Relaxed crystal structures

Mn2BiAs (P-6m2), relaxed in r2SCAN:
{"group": "P-6m2", "cell": {"a": 3.953, "c": 6.222}, "sites": [["Mn", "2g", 0, 0, 0.224], ["As", "1c", "1/3", "2/3", 0], ["Bi", "1f", "2/3", "1/3", 0.5]]}
